Relaxed point defects in Sr4ZrIr2O9 (P321)

Each is one defect in a periodic cell, named by the atoms that it adds and removes. Nearby atoms may have rearranged, and its site needn't be the most stable one. Unless it was free, the lattice is the bulk crystal's, which may come from another functional.

One O vacancy (Ir12O53Sr24Zr6, charge +1, atomic moments summing to 0.9 μB), loosely relaxed in r2SCAN:
95
Lattice="9.6668 0 0 4.8334 8.3717 0 0 0 16.6096" pbc="T T T"
Sr 7.879 3.093 0.008
Sr 3.047 5.255 0.004
Zr 14.492 8.365 0
O 5.768 1.475 0.539
O 3.261 2.64 0.563
O 5.511 4.235 0.556
Ir 9.667 5.577 0.784
O 1.556 0.039 1.361
O 8.813 1.333 1.476
O 4.059 6.976 1.471
Zr 4.871 2.773 1.986
Sr 10.952 2.783 2.049
Sr 6.635 5.882 2.048
Sr 11.428 8.049 2.015
O 8.749 4.329 2.206
O 11.231 5.392 2.181
O 9.043 7.02 2.188
Ir 14.443 8.359 2.846
O 5.885 1.531 3.405
O 3.306 2.545 3.368
O 5.474 4.237 3.386
Ir 9.697 5.595 3.592
O 0.781 1.276 4.14
Sr 3.253 5.55 4.141
Sr 3.232 0 4.151
Sr 8.091 2.816 4.163
O 5.617 7.097 4.157
Ir 4.862 2.777 4.709
O 10.307 4.137 4.917
O 8.14 5.829 4.932
O 10.714 6.845 4.894
Ir 9.609 0.011 5.453
O 4.208 1.352 6.113
O 6.397 2.978 6.121
O 3.912 4.04 6.096
Sr 6.117 5.585 6.247
Sr 6.594 0.324 6.29
Sr 1.798 2.488 6.252
Zr 9.702 5.602 6.315
O 8.89 1.394 6.829
O 13.645 7.035 6.821
O 6.388 8.333 6.938
Ir 4.832 2.794 7.517
O 10.341 4.135 7.744
O 8.093 5.731 7.737
O 10.599 6.898 7.764
Sr 3.569 0.001 8.328
Zr 9.656 0.004 8.298
Sr 7.882 3.115 8.297
Sr 12.71 5.276 8.292
O 5.759 1.489 8.844
O 3.233 2.644 8.84
O 5.504 4.251 8.84
Ir 9.67 5.583 9.085
O 1.575 0.037 9.721
O 8.838 1.372 9.69
O 4.061 6.974 9.689
Zr 4.827 2.794 10.286
Sr 10.924 2.8 10.391
Sr 6.618 5.878 10.396
Sr 11.435 8.065 10.396
O 8.736 4.328 10.486
O 11.218 5.407 10.495
O 9.036 7.013 10.49
Ir 9.648 0.001 11.041
O 5.786 1.549 11.675
O 3.267 2.573 11.679
O 5.424 4.244 11.68
Ir 9.661 5.582 11.899
Sr 8.079 2.733 12.45
O 8.141 -0.001 12.455
O 10.395 1.301 12.456
Sr 12.915 5.636 12.46
O 5.563 7.066 12.453
Sr 7.974 8.369 12.457
Ir 4.825 2.789 13.011
O 10.257 4.126 13.231
O 8.103 5.795 13.232
O 10.62 6.822 13.234
Ir 14.482 8.367 13.868
O 4.202 1.358 14.421
O 6.385 2.964 14.414
O 3.902 4.042 14.426
Sr 6.602 0.307 14.515
Sr 1.783 2.492 14.514
Sr 6.093 5.567 14.518
Zr 9.662 5.578 14.625
O 8.897 1.395 15.222
O 13.673 6.996 15.216
O 6.41 8.332 15.187
Ir 4.838 2.788 15.825
O 10.335 4.119 16.071
O 8.069 5.725 16.07
O 10.592 6.884 16.068
Sr 3.571 0.002 16.584

One Sr vacancy (Ir12O54Sr23Zr6, charge -2), loosely relaxed in r2SCAN:
95
Lattice="9.6668 0 0 4.8334 8.3717 0 0 0 16.6096" pbc="T T T"
Sr 7.862 3.109 0.032
Sr 3.042 5.247 0.006
Zr 14.463 8.345 0.008
Sr 8.4 8.36 0.065
O 5.73 1.477 0.588
O 3.248 2.616 0.591
O 5.505 4.239 0.589
Ir 9.698 5.542 0.721
O 1.528 0.01 1.383
O 8.827 1.359 1.38
O 13.638 6.98 1.377
Sr 10.958 2.718 2.137
Zr 4.853 2.849 2.054
O 8.789 4.278 2.129
O 11.249 5.395 2.12
O 9.117 6.931 2.114
Sr 11.383 8.076 2.17
Sr 6.795 6.045 2.398
Ir 14.426 8.354 2.736
O 5.897 1.672 3.4
O 3.287 2.947 3.443
O 5.54 4.291 3.427
Ir 9.724 5.501 3.544
O 8.093 0.001 4.149
O 10.263 1.329 4.114
Sr 3.255 5.556 4.104
Sr 8.088 2.812 4.195
O 5.43 7.038 4.185
Ir 4.889 2.868 4.757
O 10.372 4.076 4.873
O 8.119 5.42 4.854
O 10.734 6.696 4.9
Ir 9.592 0.013 5.563
Sr 1.958 2.324 5.903
Sr 6.549 0.295 6.129
O 4.28 1.439 6.186
O 6.416 2.974 6.179
O 3.955 4.091 6.171
Zr 9.685 5.521 6.244
Sr 6.124 5.652 6.164
O 8.809 1.39 6.922
O 13.657 7.01 6.919
O 6.36 8.353 6.916
Ir 4.865 2.828 7.577
O 10.333 4.13 7.71
O 8.08 5.752 7.707
O 10.559 6.895 7.71
Sr 3.566 0.013 8.236
Zr 9.629 0.021 8.292
Sr 7.877 3.122 8.292
Sr 12.689 5.26 8.265
O 5.756 1.492 8.902
O 3.26 2.678 8.902
O 5.532 4.272 8.942
Ir 9.659 5.592 9.044
O 1.585 0.051 9.708
O 8.828 1.389 9.746
O 4.037 6.987 9.72
Zr 4.841 2.803 10.318
Sr 10.938 2.799 10.364
Sr 6.627 5.892 10.402
Sr 11.431 8.069 10.382
O 8.733 4.326 10.473
O 11.218 5.407 10.466
O 9.032 7.032 10.466
Ir 9.663 0.005 11.046
O 5.802 1.543 11.716
O 3.269 2.576 11.712
O 5.432 4.254 11.738
Ir 9.664 5.587 11.863
Sr 8.102 2.706 12.444
O 0.761 1.31 12.458
Sr 3.27 5.662 12.461
O 5.593 7.058 12.45
Sr 7.976 8.37 12.456
O 12.98 8.369 12.455
Ir 4.83 2.784 13.047
O 10.265 4.116 13.172
O 8.103 5.796 13.198
O 10.637 6.829 13.191
Ir 4.831 8.362 13.862
O 4.199 1.339 14.443
O 6.387 2.963 14.442
O 3.898 4.043 14.437
Sr 6.599 0.302 14.529
Sr 1.791 2.476 14.506
Sr 6.105 5.569 14.546
Zr 9.675 5.569 14.59
O 8.874 1.381 15.189
O 13.664 6.978 15.162
O 6.419 8.32 15.201
Ir 4.827 2.779 15.864
O 10.362 4.097 15.966
O 8.095 5.692 16.006
O 10.589 6.88 16.008

One Sr vacancy (Ir12O54Sr23Zr6, charge -1, atomic moments summing to 0.9 μB), loosely relaxed in r2SCAN:
95
Lattice="9.6668 0 0 4.8334 8.3717 0 0 0 16.6096" pbc="T T T"
Sr 7.862 3.105 0.028
Sr 3.044 5.248 0.003
Sr 8.398 8.362 0.064
O 5.733 1.477 0.598
O 3.25 2.615 0.605
O 5.507 4.239 0.604
Ir 9.699 5.543 0.72
O 1.512 0.009 1.411
O 8.831 1.349 1.402
O 13.642 6.987 1.4
Sr 10.966 2.74 2.127
Zr 4.858 2.843 2.053
O 8.793 4.28 2.134
O 11.241 5.398 2.128
O 9.115 6.929 2.112
Sr 11.368 8.077 2.158
Sr 6.798 6.013 2.377
Ir 14.43 8.355 2.744
O 5.901 1.663 3.418
O 5.542 4.285 3.44
O 3.29 2.939 3.46
Ir 9.722 5.512 3.541
O 10.254 1.337 4.112
Sr 3.246 5.534 4.108
O 12.952 8.368 4.148
Sr 8.084 2.836 4.193
O 5.422 7.044 4.186
Ir 4.89 2.858 4.76
O 8.12 5.432 4.837
O 10.379 4.088 4.858
O 10.737 6.706 4.884
Ir 9.594 0.015 5.554
Sr 1.965 2.353 5.915
Sr 6.53 0.291 6.14
O 4.277 1.439 6.189
O 6.407 2.973 6.174
O 3.962 4.088 6.165
Zr 9.689 5.529 6.244
Sr 6.132 5.633 6.174
O 8.805 1.378 6.892
O 13.662 7.015 6.9
O 6.341 8.354 6.888
Ir 4.865 2.827 7.58
O 10.334 4.13 7.694
O 8.081 5.754 7.695
O 10.561 6.893 7.701
Sr 3.562 0.01 8.238
Zr 9.622 0.019 8.307
Sr 7.879 3.12 8.295
Sr 12.689 5.263 8.27
O 5.754 1.492 8.899
O 3.264 2.679 8.897
O 5.534 4.27 8.939
Ir 9.658 5.59 9.037
O 1.58 0.049 9.694
O 8.828 1.39 9.737
O 13.701 6.989 9.712
Zr 4.843 2.803 10.326
Sr 10.941 2.8 10.373
Sr 6.628 5.889 10.412
Sr 11.427 8.068 10.393
O 8.736 4.327 10.464
O 11.214 5.407 10.456
O 9.032 7.027 10.455
Ir 9.663 0.006 11.044
O 5.799 1.542 11.723
O 3.272 2.579 11.716
O 5.437 4.251 11.743
Ir 9.664 5.587 11.856
Sr 8.099 2.713 12.444
O 5.591 7.063 12.45
O 0.758 1.306 12.457
Sr 3.266 5.655 12.464
Sr 7.984 8.37 12.456
O 12.987 8.369 12.454
Ir 4.83 2.784 13.055
O 10.271 4.12 13.167
O 8.106 5.792 13.195
O 10.633 6.829 13.186
Ir 4.831 8.362 13.864
O 3.903 4.041 14.448
Sr 6.596 0.301 14.519
O 4.198 1.343 14.455
Sr 1.792 2.48 14.498
O 6.383 2.962 14.452
Sr 6.109 5.567 14.537
Zr 9.677 5.568 14.584
O 8.872 1.378 15.198
O 13.665 6.977 15.17
O 6.417 8.32 15.213
Ir 4.828 2.78 15.872
O 10.364 4.098 15.971
O 8.098 5.69 16.013
O 10.588 6.878 16.01
Zr 14.459 8.344 16.602

One Zr vacancy (Ir12O54Sr24Zr5, charge -4), loosely relaxed in r2SCAN:
95
Lattice="9.6668 0 0 4.8334 8.3717 0 0 0 16.6096" pbc="T T T"
Sr 3.412 0.003 -0.001
Sr 7.963 2.952 -0.001
O 5.804 1.508 0.505
O 3.237 2.595 0.504
O 5.462 4.273 0.508
Ir 9.666 5.582 0.816
O 1.805 0.099 1.76
O 8.685 1.513 1.759
O 4.014 6.766 1.758
Zr 4.834 2.792 1.923
Sr 10.918 2.65 1.966
Sr 6.508 5.966 1.969
Sr 11.58 8.131 1.967
O 8.664 4.415 2.209
O 11.176 5.298 2.209
O 9.157 7.031 2.208
Ir 0.002 0.001 2.788
O 5.703 1.488 3.335
O 3.27 2.693 3.335
O 5.53 4.195 3.335
Ir 9.666 5.582 3.628
Sr 3.092 0.035 3.961
Sr 8.094 2.657 3.958
Sr 3.319 5.683 3.958
O 10.438 1.342 4.203
O 5.615 7.037 4.203
O 12.955 8.363 4.203
Ir 4.833 2.792 4.672
O 10.079 4.064 4.985
O 8.145 5.983 4.984
O 10.774 6.7 4.983
Ir 0.003 0 5.583
O 4.19 1.37 6.095
O 6.388 2.945 6.093
O 3.922 4.06 6.093
Sr 6.61 0.3 6.177
Sr 1.788 2.5 6.177
Sr 6.103 5.572 6.177
Zr 9.666 5.583 6.33
O 1.603 0.002 6.916
O 8.869 1.386 6.916
O 4.034 6.985 6.915
Ir 4.834 2.793 7.498
O 10.346 4.124 7.782
O 8.063 5.72 7.782
O 10.59 6.903 7.782
Zr 0.002 0 8.304
Sr 3.583 0.004 8.305
Sr 7.877 3.101 8.304
Sr 12.707 5.273 8.303
O 5.758 1.475 8.826
O 3.23 2.654 8.826
O 5.517 4.251 8.826
Ir 9.667 5.583 9.11
O 1.603 0 9.693
O 8.867 1.385 9.692
O 4.033 6.987 9.692
Zr 4.833 2.794 10.278
Sr 10.937 2.799 10.43
Sr 6.625 5.874 10.431
Sr 11.444 8.076 10.431
O 8.757 4.314 10.514
O 11.221 5.43 10.514
O 9.026 7.006 10.515
Ir 0.002 0 11.026
O 5.943 1.677 11.624
O 3.312 2.393 11.625
O 5.247 4.312 11.623
Ir 9.668 5.583 11.936
O 8.121 0.006 12.404
O 0.784 1.336 12.405
O 5.603 7.029 12.405
Sr 12.927 5.714 12.647
Sr 7.923 8.34 12.649
Sr 8.154 2.691 12.651
Ir 4.835 2.794 12.979
O 10.361 4.178 13.273
O 8.104 5.682 13.273
O 10.536 6.886 13.273
Ir 0.002 0.001 13.819
O 4.326 1.345 14.399
O 6.346 3.079 14.399
O 3.833 3.959 14.4
Sr 6.748 0.242 14.642
Sr 1.673 2.41 14.64
Sr 6.081 5.72 14.639
Zr 9.667 5.583 14.685
O 8.848 1.608 14.848
O 13.514 6.861 14.847
O 6.637 8.279 14.849
Ir 4.835 2.793 15.793
O 10.295 4.102 16.102
O 8.07 5.779 16.101
O 10.636 6.867 16.105
Sr 12.795 5.42 16.607

One Ir vacancy (Ir11O54Sr24Zr6, charge -3), loosely relaxed in r2SCAN:
95
Lattice="9.6668 0 0 4.8334 8.3717 0 0 0 16.6096" pbc="T T T"
Sr 7.989 3.225 0.082
Sr 12.54 5.305 0.08
Sr 8.47 8.214 0.083
O 5.755 1.485 0.587
O 3.242 2.648 0.587
O 5.509 4.237 0.588
O 13.677 7.031 1.348
O 6.406 8.328 1.349
O 8.919 1.38 1.351
Zr 4.833 2.79 1.996
Sr 10.889 2.956 2.092
Sr 6.788 5.833 2.088
Sr 11.329 7.951 2.092
O 8.641 4.159 2.321
O 11.411 5.401 2.32
O 8.951 7.182 2.32
Ir 4.835 8.369 2.697
O 5.844 1.582 3.407
O 3.283 2.521 3.408
O 5.378 4.268 3.406
Ir 9.668 5.582 3.462
Sr 3.116 0.016 4.141
O 8.16 0.011 4.132
O 0.768 1.298 4.13
Sr 8.095 2.684 4.138
Sr 3.295 5.663 4.138
O 5.577 7.057 4.132
Ir 4.834 2.79 4.735
O 10.328 4.121 4.821
O 8.072 5.741 4.822
O 10.603 6.883 4.821
Ir 4.836 8.37 5.529
Sr 6.606 0.307 6.158
O 4.222 1.354 6.158
Sr 1.798 2.498 6.155
O 6.387 2.978 6.157
O 3.895 4.039 6.158
Sr 6.099 5.563 6.158
Zr 9.667 5.581 6.163
O 8.898 1.407 6.865
O 13.669 6.998 6.864
O 6.441 8.336 6.864
Ir 4.835 2.791 7.561
O 10.343 4.153 7.661
O 8.092 5.706 7.661
O 10.565 6.881 7.662
Sr 7.888 3.114 8.295
Sr 12.69 5.272 8.294
Zr 4.836 8.37 8.264
Sr 8.425 8.358 8.296
O 5.752 1.476 8.892
O 3.236 2.657 8.892
O 5.518 4.241 8.893
Ir 9.667 5.581 9.025
O 1.586 0.02 9.664
O 8.857 1.358 9.664
O 4.061 6.988 9.663
Zr 4.834 2.792 10.333
Sr 10.927 2.798 10.434
O 8.76 4.303 10.446
O 11.226 5.435 10.445
Sr 6.629 5.879 10.435
O 9.016 7.006 10.445
Sr 11.448 8.065 10.436
Ir 4.835 8.369 11.017
O 5.86 1.592 11.71
O 3.281 2.505 11.71
O 5.359 4.28 11.709
Ir 9.667 5.581 11.887
O 10.389 1.332 12.427
O 5.631 7.081 12.427
O 12.987 8.324 12.427
Sr 8.158 2.853 12.625
Sr 12.782 5.63 12.622
Sr 8.056 8.254 12.622
Ir 4.833 2.791 13.044
O 10.391 4.225 13.226
O 8.131 5.631 13.227
O 10.48 6.885 13.226
Ir 4.835 8.37 13.832
O 4.226 1.354 14.445
O 6.383 2.981 14.445
O 3.892 4.034 14.447
Sr 6.606 0.314 14.526
Sr 1.804 2.494 14.53
Sr 6.091 5.558 14.528
Zr 9.666 5.581 14.899
O 8.885 1.411 15.147
O 13.67 6.985 15.147
O 6.45 8.344 15.146
Ir 4.834 2.79 15.866
O 10.384 4.056 16.004
O 7.987 5.719 16.006
O 10.626 6.966 16.006
Zr 4.835 8.37 16.566

One interstitial O atom (Ir12O55Sr24Zr6, charge -2), loosely relaxed in r2SCAN:
97
Lattice="9.6668 0 0 4.8334 8.3717 0 0 0 16.6096" pbc="T T T"
Sr 7.858 3.041 0.033
Sr 12.677 5.239 0.02
Sr 3.586 0.039 0.129
O 5.901 1.526 0.408
O 3.194 2.731 0.418
O 5.467 4.224 0.515
Ir 9.651 5.465 0.76
O 6.332 8.239 1.328
O 8.886 1.325 1.376
O 13.61 6.971 1.423
Sr 6.608 5.8 2.018
Zr 4.785 2.692 2.059
Sr 11.05 2.679 2.081
O 8.837 4.167 2.191
O 11.19 5.389 2.158
O 8.953 6.748 2.169
Sr 11.227 8.159 2.213
O 4.023 0.902 2.301
Ir 4.813 8.326 2.731
O 5.483 4.337 3.431
O 6.161 1.866 3.478
O 3.25 3.166 3.516
Ir 9.671 5.483 3.588
Sr 3.278 5.596 4.011
O 0.826 1.276 4.12
Sr 8.235 2.775 4.236
O 5.587 7.041 4.164
Sr 8.001 8.237 4.188
O 13.009 8.369 4.18
Ir 4.899 2.914 4.722
O 8.115 5.585 4.941
O 10.453 6.929 4.865
O 10.397 4.168 5.011
Ir 0.039 0.004 5.55
O 4.246 1.385 6.109
Sr 6.632 0.331 6.153
Sr 1.888 2.495 6.177
O 6.442 2.94 6.169
O 3.911 4.078 6.177
Sr 6.083 5.541 6.168
Zr 9.689 5.588 6.319
O 8.946 1.428 6.879
O 13.692 7.034 6.893
O 6.477 8.343 6.888
Ir 4.858 2.791 7.53
O 10.623 6.905 7.749
O 10.356 4.138 7.78
O 8.093 5.734 7.752
Zr 0.033 0.017 8.274
Sr 3.612 0.012 8.301
Sr 7.9 3.11 8.3
Sr 3.059 5.284 8.289
O 3.245 2.656 8.846
O 5.782 1.478 8.854
O 5.53 4.248 8.863
Ir 9.685 5.601 9.089
O 1.615 0.031 9.7
O 8.874 1.375 9.695
O 4.081 6.996 9.678
Zr 4.844 2.793 10.283
Sr 10.938 2.809 10.39
Sr 6.634 5.881 10.392
Sr 11.466 8.073 10.379
O 8.745 4.333 10.482
O 11.24 5.42 10.499
O 9.051 7.042 10.495
Ir 4.848 8.37 11.031
O 5.861 1.582 11.654
O 3.279 2.513 11.654
O 5.375 4.277 11.659
Ir 9.669 5.589 11.894
O 5.59 7.046 12.435
O 12.982 8.357 12.424
O 0.766 1.294 12.46
Sr 8.125 2.681 12.503
Sr 12.913 5.677 12.518
Sr 7.96 8.348 12.504
Ir 4.834 2.784 12.979
O 10.26 4.111 13.196
O 8.091 5.775 13.209
O 10.62 6.819 13.247
Ir 4.818 8.345 13.847
O 4.214 1.338 14.368
O 6.408 2.961 14.365
O 3.867 4.04 14.364
Sr 1.808 2.471 14.549
Sr 6.087 5.532 14.545
Sr 6.57 0.297 14.604
Zr 9.644 5.549 14.631
O 13.622 6.961 15.147
O 8.877 1.375 15.162
O 6.403 8.304 15.187
Ir 4.84 2.8 15.783
O 10.364 4.089 15.971
O 8.042 5.596 16.042
O 10.51 6.857 16.069
Zr 14.439 8.317 16.588

One interstitial O atom (Ir12O55Sr24Zr6, charge -1, atomic moments summing to 1 μB), loosely relaxed in r2SCAN:
97
Lattice="9.6668 0 0 4.8334 8.3717 0 0 0 16.6096" pbc="T T T"
Sr 7.884 3.043 0.033
Sr 12.661 5.26 0.021
Sr 3.581 0.007 0.126
O 5.849 1.548 0.33
O 3.242 2.709 0.339
O 5.453 4.186 0.456
Ir 9.654 5.462 0.762
O 6.33 8.262 1.331
O 8.849 1.305 1.378
O 13.632 6.953 1.427
Sr 6.603 5.801 2.02
Zr 4.78 2.689 2.079
Sr 11.056 2.668 2.069
O 8.839 4.165 2.185
O 11.194 5.389 2.153
O 8.953 6.752 2.156
Sr 11.235 8.153 2.218
O 4.015 0.914 2.286
Ir 4.809 8.324 2.735
O 5.484 4.335 3.428
O 6.16 1.87 3.469
O 3.254 3.168 3.507
Ir 9.67 5.487 3.577
Sr 3.276 5.604 4.022
O 0.813 1.286 4.112
Sr 8.235 2.785 4.241
O 5.597 7.047 4.159
Sr 7.999 8.245 4.194
O 13.003 8.355 4.175
Ir 4.898 2.914 4.729
O 8.115 5.59 4.931
O 10.45 6.933 4.855
O 10.399 4.177 5.003
Ir 0.037 0.006 5.542
O 4.246 1.398 6.123
Sr 6.633 0.325 6.153
Sr 1.87 2.499 6.181
O 6.425 2.942 6.181
O 3.922 4.069 6.188
Sr 6.09 5.555 6.171
Zr 9.687 5.593 6.312
O 8.945 1.425 6.878
O 13.695 7.038 6.891
O 6.471 8.344 6.884
Ir 4.856 2.793 7.545
O 10.617 6.909 7.748
O 10.359 4.145 7.776
O 8.093 5.733 7.751
Zr 0.032 0.019 8.277
Sr 7.918 3.114 8.296
Sr 12.715 5.299 8.285
Sr 8.436 8.371 8.296
O 5.781 1.477 8.882
O 3.242 2.658 8.875
O 5.532 4.251 8.889
Ir 9.685 5.602 9.086
O 1.614 0.028 9.71
O 8.875 1.378 9.707
O 4.075 6.999 9.687
Zr 4.844 2.794 10.26
Sr 10.948 2.813 10.414
Sr 6.634 5.872 10.409
Sr 11.457 8.078 10.398
O 8.751 4.327 10.481
O 11.241 5.425 10.497
O 9.045 7.039 10.498
Ir 4.847 8.371 11.036
O 5.809 1.598 11.72
O 3.322 2.546 11.721
O 5.386 4.226 11.72
Ir 9.671 5.586 11.89
O 5.584 7.036 12.433
O 12.976 8.37 12.425
O 0.778 1.291 12.458
Sr 8.151 2.691 12.483
Sr 12.899 5.696 12.499
Sr 7.955 8.321 12.486
Ir 4.837 2.788 13.061
O 10.275 4.111 13.189
O 8.094 5.761 13.203
O 10.611 6.822 13.241
Ir 4.819 8.344 13.84
O 4.202 1.303 14.378
O 6.455 2.97 14.373
O 3.843 4.08 14.372
Sr 1.775 2.455 14.541
Sr 6.102 5.575 14.538
Sr 6.601 0.266 14.591
Zr 9.647 5.542 14.628
O 13.613 6.972 15.144
O 8.896 1.376 15.161
O 6.4 8.283 15.183
Ir 4.843 2.805 15.71
O 10.368 4.079 15.977
O 8.045 5.596 16.041
O 10.52 6.848 16.065
Zr 14.438 8.313 16.593

One interstitial Sr atom (Ir12O54Sr25Zr6, charge +2), loosely relaxed in r2SCAN:
97
Lattice="9.6668 0 0 4.8334 8.3717 0 0 0 16.6096" pbc="T T T"
O 5.791 1.429 0.42
O 3.195 2.588 0.412
O 5.479 4.193 0.369
Ir 9.621 5.576 0.866
O 1.602 0.063 1.329
O 4.086 6.952 1.336
O 8.859 1.324 1.49
Sr 6.523 5.965 1.519
Zr 4.787 2.725 1.812
Sr 10.945 2.781 1.966
Sr 11.462 8.046 2.009
O 9.11 7.072 2.233
O 8.585 4.447 2.347
O 11.138 5.341 2.267
Ir 4.913 8.257 2.725
O 5.086 4.324 3.045
O 5.889 1.653 3.264
O 3.271 2.46 3.258
Ir 9.688 5.684 3.728
Sr 3.16 0.068 4.062
O 0.878 1.17 4.147
Sr 8.349 2.208 4.105
Sr 3.296 5.656 4.138
O 13.074 8.182 4.14
Sr 6.997 4.762 4.21
O 5.699 6.918 4.156
Ir 4.801 2.851 4.574
O 9.934 4.079 5.046
O 10.893 6.66 5.087
O 8.308 6.311 5.245
Ir 4.909 8.272 5.578
O 4.311 1.434 6.011
O 6.405 3.138 5.971
O 3.891 4.07 6.043
Sr 1.801 2.5 6.24
Sr 6.644 0.275 6.319
Zr 9.769 5.606 6.493
O 8.932 1.372 6.82
Sr 6.059 5.743 6.805
O 13.667 7.056 6.988
O 6.439 8.357 6.976
Ir 4.879 2.846 7.428
O 10.394 4.087 7.876
O 8.137 5.742 7.921
O 10.679 6.921 7.904
Sr 3.623 0.035 8.344
Sr 7.933 3.103 8.292
Zr 9.676 0.056 8.375
Sr 3.046 5.268 8.381
O 5.833 1.536 8.752
O 3.307 2.629 8.767
O 5.531 4.299 8.81
Ir 9.733 5.578 9.196
O 1.633 0.047 9.749
O 8.847 1.406 9.736
O 4.115 6.984 9.728
Zr 4.882 2.803 10.233
Sr 10.962 2.807 10.38
Sr 11.477 8.075 10.366
O 8.768 4.322 10.546
Sr 6.691 5.885 10.478
O 11.286 5.39 10.579
O 9.103 7.024 10.554
Ir 0.019 0.018 11.059
O 5.855 1.571 11.603
O 3.316 2.516 11.583
O 5.418 4.258 11.655
Ir 9.701 5.57 11.969
Sr 3.137 0.02 12.422
O 8.156 0.005 12.446
Sr 8.122 2.687 12.438
O 0.764 1.321 12.471
Sr 12.933 5.672 12.472
O 5.594 7.077 12.455
Ir 4.84 2.761 12.934
O 10.222 4.092 13.3
O 8.12 5.82 13.252
O 10.684 6.761 13.321
Ir 14.495 8.37 13.859
O 4.205 1.296 14.323
O 6.389 2.941 14.358
O 3.879 4.004 14.351
Sr 6.076 5.526 14.428
Sr 6.611 0.287 14.519
Sr 1.784 2.475 14.532
Zr 9.65 5.551 14.668
O 8.879 1.403 15.192
O 13.672 6.986 15.173
O 6.415 8.311 15.189
Ir 4.819 2.733 15.711
O 8.034 5.74 16.097
O 10.603 6.818 16.135
O 10.263 4.085 16.152
Zr 9.647 0.015 16.548
Sr 12.68 5.249 16.545
Sr 8.44 8.367 16.516
Sr 7.864 3.06 16.59

One interstitial Sr atom (Ir12O54Sr25Zr6, charge +1, atomic moments summing to 1 μB), loosely relaxed in r2SCAN:
97
Lattice="9.6668 0 0 4.8334 8.3717 0 0 0 16.6096" pbc="T T T"
O 5.424 4.246 0.345
O 5.757 1.49 0.407
O 3.201 2.628 0.434
Ir 9.61 5.548 0.959
O 1.62 0.142 1.351
O 8.797 1.264 1.448
O 4.186 6.927 1.356
Sr 6.52 5.952 1.513
Zr 4.818 2.797 1.832
Sr 11.514 8.096 1.84
Sr 10.86 2.87 1.971
O 8.516 4.169 2.119
O 11.304 5.497 2.199
O 8.936 7.016 2.29
Ir 4.922 8.303 2.728
O 5.539 4.249 3.123
O 5.702 1.493 3.227
O 3.264 2.799 3.25
Ir 10.187 6.244 3.77
Sr 3.135 0.31 3.938
Sr 3.588 5.596 3.932
Sr 8.06 2.185 4.081
Sr 7.572 5.128 4.108
O 5.845 7.024 4.147
O 13.057 8.129 4.127
O 0.761 1.297 4.156
Ir 4.869 2.852 4.583
O 11.347 5.827 5.347
O 8.864 6.864 5.272
O 8.987 3.886 5.621
Ir 4.892 8.278 5.573
O 4.215 1.462 5.977
O 6.368 2.97 6.002
O 3.986 4.067 6.029
Sr 6.568 0.009 6.178
Sr 1.73 2.556 6.211
Zr 9.705 5.469 6.561
Sr 6.01 5.583 6.681
O 8.76 1.196 6.851
O 1.566 0.086 6.967
O 4.092 6.971 6.969
Ir 4.851 2.792 7.424
O 8.055 5.772 7.943
O 10.447 4.037 8.007
O 10.666 6.891 7.967
Sr 7.912 3.04 8.109
Sr 3.598 0.004 8.258
Sr 12.689 5.248 8.322
Zr 9.653 0.008 8.372
O 5.763 1.479 8.771
O 3.271 2.627 8.776
O 5.523 4.257 8.781
Ir 9.685 5.56 9.237
O 1.617 0.026 9.748
O 8.819 1.387 9.717
O 4.078 6.946 9.746
Zr 4.855 2.781 10.21
Sr 10.938 2.786 10.329
Sr 11.441 8.068 10.322
Sr 6.669 5.86 10.4
O 8.732 4.332 10.613
O 11.229 5.361 10.604
O 9.074 7.011 10.585
Ir 9.664 0.004 11.053
O 5.801 1.534 11.611
O 3.285 2.553 11.581
O 5.432 4.239 11.633
Ir 9.676 5.576 12.022
Sr 3.11 0.031 12.388
Sr 8.093 2.671 12.392
Sr 3.277 5.666 12.402
O 5.582 7.062 12.445
O 8.148 0.004 12.455
O 10.422 1.314 12.456
Ir 4.818 2.767 12.922
O 8.134 5.924 13.342
O 10.129 4.082 13.367
O 10.738 6.724 13.374
Ir 4.833 8.367 13.854
O 4.187 1.311 14.322
O 6.369 2.949 14.337
O 3.856 4.033 14.323
Sr 6.064 5.526 14.424
Sr 6.606 0.31 14.495
Sr 1.776 2.484 14.52
Zr 9.656 5.577 14.72
O 8.901 1.403 15.187
O 13.68 7.004 15.192
O 6.433 8.314 15.184
Ir 4.79 2.769 15.699
O 10.297 4.125 16.213
O 8.05 5.7 16.172
O 10.576 6.871 16.22
Sr 3.607 0.026 16.532
Zr 9.676 0.023 16.549
Sr 12.674 5.269 16.538
Sr 7.848 3.066 16.575
